Relaxed structures from a DFT study of Zn on Hf's site near the interface of amorphous HfO2 on amorphous InGaZn4O7

They can include metastable forms and reference structures, such as a clean host or a free molecule. Learned potentials proposed many of the starting structures, and made any amorphous part.

A periodic cell (Ga11Hf39In11O157Zn45, charge -1, net moment 1 μB), relaxed in HSE06:
263
Lattice="11 0 0 0 11 0 0 0 26.5684" pbc="T T T"
O 4.38 8.628 0.143
O 10.954 7.115 0.543
O 2.94 6.497 0.667
In 1.463 2.505 0.838
O 6.774 8.96 0.902
O 9.718 9.493 0.87
Zn 0.169 10.777 1.043
Zn 7.345 7.091 1.097
O 6.168 5.537 1.326
Zn 5.912 1.781 1.404
O 1.295 4.468 1.455
Zn 2.856 8.371 1.455
O 1.851 9.957 1.548
O 5.158 10.972 1.509
In 7.988 10.495 1.562
O 10.868 1.576 2.018
Zn 4.421 6.029 1.966
Zn 3.322 0.068 2.163
Zn 10.165 7.912 2.171
O 7.824 1.413 2.293
O 2.626 1.869 2.464
Zn 5.54 9.143 2.482
O 5.412 3.205 2.589
O 8.896 4.103 2.691
Zn 6.917 4.357 2.706
Ga 9.306 2.343 2.769
O 8.433 7.224 2.777
O 4.244 7.803 2.88
Zn 1.482 5.159 3.201
O 3.463 5.411 3.61
O 7.052 9.939 3.564
Zn 0.992 1.835 3.714
In 3.746 3.2 3.729
O 0.117 6.481 3.654
O 10.263 9.149 3.911
O 3.984 10.575 4.012
In 9.046 5.688 4.124
Zn 5.784 0.213 4.387
O 1.737 3.521 4.427
Zn 8.217 8.657 4.427
O 9.964 1.859 4.502
O 7.095 4.86 4.629
Ga 3.637 7.041 4.593
O 2.192 8.328 4.581
Zn 10.146 10.919 4.73
Ga 0.404 7.927 4.763
O 5.022 2.063 5.037
O 1.268 0.281 5.084
Ga 2.734 10.013 5.162
Zn 6.373 3.347 5.499
O 8.286 7.171 5.663
O 5.06 7.365 5.703
Zn 1.05 4.667 5.912
O 10.046 4.939 5.854
Zn 9.571 3.042 6.101
Zn 6.532 6.124 6.095
O 8.9 10.384 6.109
O 2.38 6.066 6.281
O 6.017 10.835 6.372
Ga 1.187 1.324 6.644
O 0.08 7.901 6.561
O 7.774 2.397 6.734
Zn 4.686 1.297 6.777
Zn 5.362 8.968 6.756
Ga 7.691 0.484 6.939
O 0.474 2.974 6.909
O 5.351 4.483 6.894
O 3.304 9.467 6.863
In 9.466 6.549 7.324
O 2.86 1.093 7.358
Zn 10.212 9.542 7.368
Zn 3.707 5.282 7.498
Zn 1.999 7.639 7.548
O 0.088 0.294 7.697
O 7.624 5.507 7.968
In 6.564 3.641 8.435
O 6.349 8.325 8.35
Ga 2.678 10.435 8.446
O 5.236 1.997 8.522
O 7.689 0.245 8.746
Zn 0.626 3.845 8.72
O 10.643 5.516 8.732
O 9.395 8.363 8.732
O 1.438 9.085 8.788
O 2.598 4.123 8.897
O 3.502 6.882 8.866
Zn 3.323 2.338 9.238
Ga 0.241 0.895 9.447
Zn 4.65 8.353 9.476
In 6.76 6.428 9.604
O 4.198 10.243 9.562
Zn 5.746 0.507 9.654
O 2.051 0.752 9.77
O 10.639 2.555 9.79
In 7.719 9.328 9.783
O 5.355 4.877 10.01
In 10.945 8.915 10.29
Zn 8.291 1.374 10.394
O 7.364 3.119 10.402
In 3.312 5.472 10.447
O 10.098 10.836 10.362
Ga 10.286 5.862 10.479
O 6.113 7.954 10.842
O 8.435 6.071 10.889
O 0.541 7.079 10.999
O 4.049 2.1 11.074
O 6.963 10.983 11.114
Zn 5.565 3.335 11.378
In 3.242 0.036 11.539
O 8.931 8.819 11.47
Zn 8.446 4.224 11.66
O 10.448 4.503 11.733
Zn 10.828 2.571 11.784
O 1.583 9.707 11.833
O 3.739 6.884 12.045
O 2.302 4.611 12.084
Zn 2.075 7.876 12.068
Zn 9.288 10.614 12.192
O 9.092 1.629 12.278
O 4.675 9.73 12.394
Zn 2.708 2.668 12.528
Zn 8.246 7.356 12.529
Ga 5.158 7.983 12.512
O 1.172 1.508 12.583
Zn 6.217 10.858 12.934
Zn 0.636 5.372 13.114
O 5.19 4.053 13.157
O 3.899 0.904 13.479
O 6.471 7.072 13.462
Zn 0.968 10.824 13.482
O 8.207 4.13 13.595
Zn 3.507 5.091 13.623
O 1.349 7.215 13.727
O 6.556 1.662 13.793
Ga 8.284 2.293 13.844
O 10.149 10.019 13.831
O 9.493 6.7 13.887
Zn 6.499 5.091 14.079
Zn 10.684 8.161 14.266
O 7.098 9.654 14.276
O 2.996 3.224 14.416
Hf 4.815 2.32 14.701
O 0.027 4.358 14.698
O 4.438 8.429 14.73
Zn 4.022 10.402 14.75
O 2.021 10.021 14.952
O 9.263 1.496 15.169
Hf 9.359 5.273 15.334
Hf 2.522 7.862 15.327
Hf 8.68 10.395 15.339
Zn 1.302 3.062 15.358
O 3.139 5.953 15.357
Hf 6.487 7.907 15.512
O 7.299 5.968 15.662
O 5.236 3.921 15.981
O 4.768 0.821 16.102
O 0.6 8.04 16.105
O 8.428 8.426 16.109
O 8.265 3.812 16.253
O 0.889 1.377 16.366
O 7.548 0.49 16.614
O 10.219 10.095 16.571
Hf 1.225 10.349 16.897
O 5.309 6.602 16.987
O 5.858 9.152 17.009
O 2.054 3.661 17.079
Hf 3.57 4.914 17.065
O 9.825 6.098 17.144
O 2.861 8.83 17.144
Hf 8.801 2.091 17.194
Hf 6.675 4.721 17.384
Hf 10.045 8.102 17.41
Hf 5.844 0.13 17.702
O 2.082 0.751 18.09
O 10.283 3.577 18.09
Hf 4.449 8.006 18.165
O 7.281 2.848 18.305
O 10.109 1.065 18.373
Hf 0.951 2.437 18.43
O 3.031 6.318 18.433
O 4.926 4.285 18.5
O 0.332 9.41 18.599
O 7.687 5.864 18.767
O 8.762 8.682 18.93
O 4.69 9.932 18.958
O 7.433 0.262 19.084
O 5.094 1.531 19.246
Hf 9.57 5.162 19.215
O 0.312 6.874 19.391
O 2.255 3.78 19.522
Hf 9.315 10.644 19.591
O 5.608 7.475 19.822
Hf 4.179 3.263 20.087
Hf 1.841 5.687 20.166
Hf 7.187 2.003 20.324
Hf 7.643 7.701 20.291
O 8.64 3.648 20.371
Hf 1.028 8.768 20.363
O 0.599 1.984 20.472
O 2.361 10.344 20.512
Hf 4.342 10.982 20.582
O 10.907 4.705 20.77
O 2.68 7.616 20.771
O 8.944 1.131 20.888
O 8.961 6.422 20.958
O 10.84 10.329 21.044
O 5.889 3.428 21.131
O 3.338 1.67 21.201
O 3.651 5.125 21.233
O 8.319 9.514 21.304
O 6.136 0.532 21.462
Hf 10.018 2.744 21.542
Hf 4.679 7.334 21.664
Hf 1.562 0.741 21.794
O 4.692 9.435 21.887
O 10.941 7.981 22.066
O 6.687 7.976 22.159
O 1.397 5.916 22.344
Hf 10.207 5.896 22.489
O 7.841 2.53 22.692
O 5.773 5.885 22.688
Hf 6.567 10.032 22.714
Hf 9.862 9.848 22.84
O 10.844 1.176 22.925
O 1.765 3.286 22.971
Hf 6.546 4.058 22.99
O 1.621 9.738 22.972
O 10.306 3.928 23.195
Hf 2.988 4.708 23.162
O 3.582 7.245 23.379
Hf 1.562 7.727 23.409
O 8.286 5.476 23.463
O 4.63 3.486 23.648
O 8.267 10.861 23.573
O 2.345 1.007 23.766
O 8.838 8.244 23.776
Hf 7.099 7.072 24.096
O 5.718 0.587 24.246
Hf 0.547 2.481 24.463
O 10.991 6.734 24.471
O 6.048 8.884 24.507
Hf 7.762 1.498 24.646
O 10.773 9.674 24.724
Hf 4.047 1.879 24.847
Zn 9.138 4.122 24.894
O 2.492 5.653 24.897
O 7.178 3.566 24.988
Hf 1.826 10.442 24.96
O 9.546 2.09 25.1
O 2.159 8.425 25.236
O 5.595 6.131 25.283
Hf 3.902 7.171 25.483
O 2.388 2.894 25.593
Hf 9.861 8.089 25.628
O 3.648 0.018 25.74
O 10.985 4.109 25.73
O 8.2 7 25.907
O 0.817 0.871 26.045
Hf 5.55 10.187 26.058
O 7.272 0.391 26.32
Zn 5.894 4.396 26.264
O 5.088 2.6 26.375
Hf 1.091 5.638 26.394

A periodic cell (Ga11Hf39In11O157Zn45, charge -1, net moment 1 μB), relaxed in HSE06:
263
Lattice="11 0 0 0 11 0 0 0 26.5684" pbc="T T T"
O 4.401 8.633 0.133
O 10.963 7.121 0.551
O 2.958 6.501 0.661
In 1.468 2.525 0.839
O 6.787 8.964 0.903
O 9.724 9.499 0.882
Zn 0.165 10.793 1.044
Zn 7.352 7.094 1.103
O 6.175 5.539 1.324
Zn 5.916 1.792 1.416
Zn 2.869 8.381 1.433
O 1.314 4.485 1.457
O 1.871 9.975 1.485
O 5.175 10.98 1.501
In 7.994 10.499 1.576
O 10.865 1.592 2.015
Zn 4.424 6.023 1.964
Zn 3.332 0.081 2.141
Zn 10.155 7.914 2.179
O 7.821 1.423 2.293
O 2.629 1.876 2.462
Zn 5.55 9.152 2.482
O 5.394 3.223 2.583
O 8.884 4.108 2.707
Zn 6.907 4.361 2.717
Ga 9.302 2.35 2.777
O 8.427 7.232 2.786
O 4.252 7.812 2.867
Zn 1.483 5.169 3.207
O 3.464 5.427 3.619
O 7.052 9.949 3.569
Zn 0.992 1.842 3.702
In 3.741 3.208 3.739
O 0.111 6.479 3.653
O 10.268 9.156 3.911
O 3.987 10.572 3.988
In 9.021 5.703 4.134
Zn 5.78 0.216 4.393
O 1.731 3.528 4.427
O 9.965 1.857 4.506
Zn 8.221 8.702 4.489
O 7.069 4.866 4.64
Ga 3.655 7.067 4.571
O 2.194 8.331 4.589
Zn 10.148 10.922 4.746
Ga 0.402 7.925 4.754
O 5.022 2.066 5.036
O 1.275 0.285 5.059
Ga 2.744 10.025 5.152
Zn 6.376 3.343 5.519
O 8.244 7.175 5.679
O 5.044 7.373 5.723
Zn 1.018 4.685 5.906
O 10.012 4.942 5.856
Zn 9.559 3.041 6.104
Zn 6.504 6.12 6.115
O 8.867 10.342 6.086
O 2.349 6.061 6.307
O 6.01 10.834 6.377
O 0.041 7.872 6.538
Ga 1.181 1.347 6.607
O 7.768 2.392 6.727
Zn 4.692 1.304 6.78
Zn 5.359 8.969 6.79
Ga 7.691 0.479 6.935
O 0.475 2.995 6.899
O 5.323 4.48 6.909
O 3.328 9.489 6.851
O 2.851 1.101 7.319
In 9.417 6.551 7.336
Zn 10.231 9.527 7.356
Zn 3.679 5.287 7.505
Zn 1.972 7.635 7.521
O 10.998 0.349 7.602
O 7.558 5.547 8.027
O 6.323 8.35 8.421
Ga 2.657 10.448 8.409
O 5.205 2.012 8.535
In 6.523 3.676 8.474
O 1.354 9.133 8.645
O 7.67 0.262 8.74
Zn 0.605 3.853 8.707
O 10.581 5.492 8.725
O 9.383 8.361 8.725
O 2.575 4.141 8.921
O 3.474 6.918 8.888
Zn 3.291 2.346 9.224
Ga 0.161 0.903 9.357
Zn 4.612 8.39 9.537
O 4.113 10.262 9.604
Zn 5.667 0.517 9.683
O 1.975 0.786 9.684
In 6.708 6.485 9.687
O 10.585 2.563 9.752
In 7.744 9.365 9.793
O 5.323 4.899 10.059
In 10.976 8.89 10.253
O 10.058 10.818 10.289
Zn 8.25 1.357 10.398
O 7.318 3.11 10.43
In 3.278 5.514 10.451
Ga 10.261 5.845 10.475
O 8.415 6.081 10.913
O 0.56 7.025 10.944
O 6.018 8.032 10.936
O 4.004 2.073 11.078
O 6.909 10.975 11.083
Zn 5.521 3.323 11.403
In 3.006 0.053 11.522
O 8.952 8.832 11.479
Zn 8.431 4.219 11.645
O 1.538 9.593 11.639
Zn 10.823 2.541 11.725
O 10.438 4.476 11.727
O 2.298 4.632 12.103
O 3.749 6.878 12.124
Zn 2.048 7.846 12.082
Zn 9.495 10.604 12.181
O 9.104 1.596 12.258
O 1.209 1.413 12.432
Zn 2.657 2.732 12.444
Zn 8.277 7.384 12.556
O 4.571 9.891 12.584
Ga 5.106 8.057 12.66
Zn 6.321 10.81 12.91
Zn 0.582 5.363 13.139
O 5.164 4.059 13.195
O 3.715 0.991 13.536
O 6.516 7.074 13.458
O 8.195 4.1 13.575
Zn 3.544 5.203 13.564
O 6.509 1.647 13.721
O 1.364 7.148 13.728
Ga 8.26 2.264 13.804
O 9.537 6.681 13.892
O 10.2 10.028 13.864
Zn 0.885 0.212 13.957
Zn 6.534 5.122 14.008
Zn 10.739 8.17 14.258
O 7.125 9.627 14.272
O 2.985 3.018 14.374
Hf 4.866 2.334 14.748
O 0.02 4.306 14.711
O 4.501 8.293 14.674
Zn 4.05 10.305 14.716
O 2.114 9.842 14.892
O 9.2 1.472 15.141
Zn 1.241 2.938 15.356
Hf 9.378 5.261 15.357
O 3.135 5.844 15.359
Hf 2.51 7.801 15.365
Hf 8.709 10.349 15.355
Hf 6.52 7.856 15.531
O 0.931 1.071 15.701
O 7.302 5.923 15.653
O 4.811 0.733 16.033
O 5.2 3.861 16.023
O 0.614 7.9 16.104
O 8.448 8.381 16.119
O 8.265 3.797 16.247
O 7.568 0.448 16.62
O 10.261 10.021 16.564
Hf 1.283 10.446 16.869
O 2.044 3.522 17.041
O 5.331 6.569 16.996
O 5.86 9.118 17.002
Hf 3.525 4.836 17.093
O 2.894 8.806 17.145
Hf 8.808 2.083 17.176
O 9.823 6.064 17.17
Hf 6.674 4.719 17.392
Hf 10.106 8.082 17.433
Hf 5.866 0.09 17.698
O 1.987 0.774 18.135
O 10.289 3.542 18.088
Hf 4.459 7.976 18.171
O 10.171 1.041 18.294
O 7.29 2.825 18.297
O 3.017 6.289 18.402
Hf 0.983 2.409 18.532
O 4.93 4.272 18.51
O 0.336 9.43 18.614
O 7.688 5.831 18.767
O 8.778 8.675 18.926
O 4.711 9.909 18.962
O 7.463 0.237 19.071
O 5.111 1.512 19.234
Hf 9.577 5.133 19.205
O 0.336 6.884 19.374
O 2.291 3.798 19.497
Hf 9.368 10.629 19.562
O 5.635 7.461 19.825
Hf 4.203 3.253 20.103
Hf 1.854 5.698 20.166
Hf 7.207 1.981 20.3
Hf 7.669 7.707 20.295
O 8.646 3.642 20.37
Hf 1.056 8.779 20.354
O 0.609 2.002 20.528
O 2.393 10.323 20.571
Hf 4.356 10.974 20.576
O 2.724 7.608 20.723
O 8.978 1.129 20.843
O 10.923 4.707 20.766
O 8.982 6.42 20.947
O 10.868 10.337 21.05
O 5.918 3.411 21.128
O 3.352 1.667 21.203
O 3.667 5.112 21.232
O 8.353 9.514 21.302
O 6.158 0.529 21.453
Hf 10 2.745 21.573
Hf 4.703 7.34 21.663
Hf 1.58 0.733 21.823
O 4.723 9.433 21.886
O 10.968 7.984 22.066
O 6.713 7.976 22.16
O 1.42 5.927 22.339
Hf 10.227 5.904 22.48
O 7.896 2.535 22.686
O 5.791 5.882 22.686
Hf 6.597 10.033 22.71
Hf 9.893 9.852 22.847
O 10.853 1.171 22.944
O 1.79 3.288 22.981
Hf 6.575 4.058 22.979
O 1.617 9.744 23.01
O 10.332 3.941 23.206
Hf 3.011 4.711 23.162
O 3.597 7.262 23.375
Hf 1.572 7.728 23.429
O 8.307 5.481 23.454
O 4.655 3.487 23.642
O 8.293 10.87 23.567
O 2.356 1.008 23.784
O 8.86 8.248 23.78
Hf 7.121 7.073 24.095
O 5.745 0.594 24.242
Hf 0.57 2.485 24.471
O 0.004 6.738 24.48
O 6.072 8.888 24.503
Hf 7.785 1.498 24.653
O 10.779 9.683 24.75
Hf 4.068 1.886 24.848
Zn 9.161 4.128 24.896
O 2.504 5.667 24.888
O 7.198 3.569 24.976
Hf 1.84 10.443 24.994
O 9.565 2.102 25.11
O 5.613 6.132 25.278
O 2.169 8.423 25.255
Hf 3.924 7.175 25.477
O 2.416 2.901 25.6
Hf 9.87 8.096 25.639
O 3.674 0.025 25.739
O 0.011 4.112 25.741
O 8.21 7 25.911
O 0.829 0.89 26.052
Hf 5.575 10.191 26.054
O 7.304 0.382 26.315
Zn 5.916 4.399 26.259
O 5.12 2.6 26.37
Hf 1.107 5.654 26.395

A periodic cell (Ga11Hf39In11O157Zn45, charge -2), relaxed in HSE06:
263
Lattice="11 0 0 0 11 0 0 0 26.5684" pbc="T T T"
O 4.398 8.627 0.138
O 10.967 7.114 0.546
O 2.959 6.497 0.667
In 1.479 2.509 0.843
O 6.786 8.953 0.906
O 9.73 9.492 0.876
Zn 0.176 10.779 1.05
Zn 7.362 7.083 1.101
O 6.178 5.528 1.325
Zn 5.928 1.778 1.41
O 1.318 4.472 1.454
Zn 2.877 8.373 1.453
O 1.875 9.964 1.519
O 5.179 10.969 1.504
In 7.999 10.484 1.578
O 10.881 1.582 2.019
Zn 4.435 6.027 1.97
Zn 3.344 0.07 2.157
Zn 10.161 7.91 2.176
O 7.84 1.41 2.292
O 2.645 1.869 2.467
Zn 5.559 9.138 2.496
O 5.422 3.197 2.598
O 8.9 4.099 2.705
Zn 6.923 4.353 2.714
Ga 9.317 2.342 2.778
O 8.441 7.216 2.768
O 4.255 7.802 2.883
Zn 1.499 5.163 3.199
O 3.481 5.411 3.614
O 0.131 6.478 3.645
O 7.063 9.942 3.572
Zn 1.006 1.843 3.708
In 3.762 3.198 3.746
O 10.286 9.157 3.902
O 4.008 10.566 4.001
In 9.033 5.708 4.127
Zn 5.802 0.215 4.403
O 1.749 3.527 4.424
O 9.988 1.856 4.505
Zn 8.247 8.749 4.547
O 7.086 4.861 4.635
Ga 3.645 7.04 4.603
O 2.205 8.335 4.586
Ga 0.415 7.925 4.749
Zn 10.187 10.921 4.75
O 1.297 0.288 5.069
O 5.029 2.053 5.051
Ga 2.76 10.019 5.161
Zn 6.39 3.335 5.514
O 8.265 7.177 5.669
O 5.058 7.372 5.722
O 10.036 4.947 5.845
Zn 1.041 4.691 5.898
Zn 9.579 3.047 6.102
Zn 6.521 6.119 6.106
O 8.89 10.325 6.064
O 2.39 6.076 6.267
O 6.051 10.826 6.383
O 0.063 7.872 6.534
Ga 1.203 1.348 6.621
O 7.79 2.389 6.707
Zn 4.721 1.272 6.801
Zn 5.364 8.972 6.79
Ga 7.731 0.477 6.949
O 0.497 3.001 6.888
O 5.335 4.48 6.89
O 3.332 9.488 6.863
O 2.868 1.1 7.344
In 9.438 6.56 7.332
Zn 10.252 9.531 7.381
Zn 3.701 5.295 7.506
Zn 1.996 7.647 7.522
O 0.015 0.357 7.611
O 7.58 5.537 7.991
O 6.333 8.354 8.398
Ga 2.653 10.446 8.445
O 5.244 1.997 8.525
In 6.531 3.668 8.459
O 1.339 9.136 8.643
O 7.88 0.263 8.731
Zn 0.62 3.853 8.703
O 10.595 5.489 8.718
O 9.385 8.351 8.721
O 2.59 4.138 8.887
O 3.471 6.911 8.877
Zn 3.279 2.343 9.211
Ga 0.176 0.904 9.374
Zn 4.625 8.386 9.531
In 6.74 6.476 9.645
O 4.095 10.237 9.621
O 1.988 0.788 9.721
O 10.61 2.571 9.751
In 7.716 9.401 9.768
Zn 5.46 0.661 9.933
O 5.331 4.9 10.012
In 10.969 8.883 10.268
O 10.123 10.811 10.333
Zn 8.227 1.371 10.37
O 7.333 3.137 10.415
In 3.287 5.489 10.448
Ga 10.264 5.836 10.469
O 8.424 6.081 10.9
O 0.555 7.018 10.944
O 6.041 7.978 10.899
O 4.101 2.022 11.014
O 6.87 0.003 11.06
Zn 5.539 3.362 11.388
O 8.908 8.857 11.466
In 2.998 0.023 11.619
Zn 10.83 2.549 11.725
Zn 8.43 4.23 11.66
O 10.433 4.478 11.732
O 1.532 9.567 11.655
O 2.295 4.562 12.055
O 3.737 6.828 12.112
Zn 2.061 7.823 12.073
O 9.085 1.616 12.236
Zn 9.472 10.622 12.178
O 1.196 1.431 12.471
Zn 8.244 7.396 12.537
O 4.588 9.768 12.496
Zn 2.706 2.667 12.565
Ga 5.109 7.996 12.602
Zn 6.243 10.818 12.904
Zn 0.619 5.338 13.12
O 5.164 4.048 13.161
O 3.766 0.975 13.474
O 6.488 7.057 13.457
O 8.185 4.112 13.586
Zn 3.486 5.129 13.616
O 6.497 1.645 13.733
O 1.353 7.146 13.723
Ga 8.231 2.27 13.791
O 9.498 6.718 13.886
O 10.179 10.049 13.862
Zn 0.836 0.266 14
Zn 6.495 5.092 14.046
Zn 10.73 8.183 14.221
O 7.096 9.633 14.261
O 2.978 3.283 14.443
Zn 4.021 10.348 14.621
Hf 4.773 2.304 14.693
O 0.01 4.346 14.711
O 4.475 8.336 14.704
O 2.086 9.898 14.905
O 9.186 1.484 15.126
Hf 9.363 5.291 15.339
Hf 8.673 10.367 15.337
Zn 1.261 3.003 15.373
O 3.139 5.931 15.39
Hf 2.499 7.852 15.354
Hf 6.484 7.873 15.514
O 0.911 1.133 15.742
O 7.29 5.942 15.652
O 5.224 3.878 15.996
O 4.768 0.77 16.059
O 0.582 7.959 16.081
O 8.419 8.407 16.113
O 8.275 3.821 16.258
O 7.546 0.468 16.611
O 10.222 10.069 16.566
Hf 1.254 10.47 16.871
Hf 3.542 4.84 17.045
O 5.332 6.572 17.006
O 5.845 9.126 17.003
O 2.037 3.553 17.095
Hf 8.805 2.091 17.159
O 9.813 6.089 17.164
O 2.857 8.799 17.168
Hf 6.664 4.718 17.376
Hf 10.066 8.112 17.397
Hf 5.839 0.099 17.675
O 10.285 3.556 18.096
O 1.972 0.774 18.156
Hf 4.441 7.976 18.164
O 10.153 1.059 18.306
O 7.288 2.824 18.29
O 3.029 6.261 18.417
Hf 0.975 2.417 18.54
O 4.922 4.261 18.501
O 0.301 9.435 18.608
O 7.681 5.84 18.778
O 8.761 8.673 18.924
O 4.693 9.911 18.957
O 7.452 0.232 19.064
O 5.106 1.511 19.239
Hf 9.57 5.138 19.201
O 0.347 6.882 19.397
O 2.275 3.772 19.557
Hf 9.355 10.629 19.553
O 5.62 7.461 19.823
Hf 4.201 3.248 20.092
Hf 1.867 5.694 20.156
Hf 7.199 1.974 20.28
Hf 7.656 7.69 20.278
Hf 1.042 8.768 20.339
O 8.632 3.639 20.373
O 0.592 1.993 20.538
O 2.384 10.314 20.567
Hf 4.35 10.966 20.575
O 2.719 7.61 20.731
O 8.962 1.121 20.847
O 10.907 4.702 20.771
O 8.979 6.421 20.95
O 10.859 10.329 21.045
O 5.913 3.397 21.133
O 3.347 1.656 21.206
O 3.682 5.127 21.236
O 8.342 9.509 21.304
O 6.154 0.521 21.452
Hf 9.983 2.739 21.573
Hf 4.697 7.327 21.658
Hf 1.575 0.725 21.816
O 4.719 9.425 21.887
O 10.965 7.982 22.066
O 6.708 7.963 22.154
O 1.421 5.921 22.339
Hf 10.231 5.894 22.469
O 7.903 2.53 22.702
O 5.791 5.872 22.694
Hf 6.598 10.021 22.697
Hf 9.886 9.848 22.839
O 10.85 1.159 22.951
O 1.795 3.291 22.993
Hf 6.575 4.046 22.977
O 1.622 9.741 23.007
O 10.334 3.93 23.209
Hf 3.017 4.713 23.16
O 3.596 7.252 23.377
Hf 1.573 7.726 23.419
O 8.308 5.471 23.453
O 4.655 3.482 23.647
O 8.287 10.861 23.572
O 2.354 1.006 23.782
O 8.856 8.241 23.778
Hf 7.119 7.065 24.09
O 5.742 0.595 24.25
Hf 0.569 2.48 24.47
O 0.01 6.732 24.477
O 6.073 8.883 24.503
Hf 7.785 1.491 24.655
O 10.78 9.674 24.742
Hf 4.067 1.878 24.847
Zn 9.158 4.122 24.893
O 2.513 5.653 24.897
O 7.194 3.562 24.981
Hf 1.838 10.438 24.984
O 9.563 2.095 25.118
O 2.17 8.418 25.249
O 5.612 6.131 25.284
Hf 3.921 7.171 25.481
O 2.413 2.89 25.605
Hf 9.874 8.086 25.631
O 3.671 0.015 25.739
O 0.008 4.108 25.739
O 8.213 6.99 25.906
O 0.831 0.875 26.056
Hf 5.574 10.182 26.055
O 7.3 0.378 26.323
Zn 5.911 4.393 26.258
O 5.11 2.596 26.377
Hf 1.109 5.644 26.393
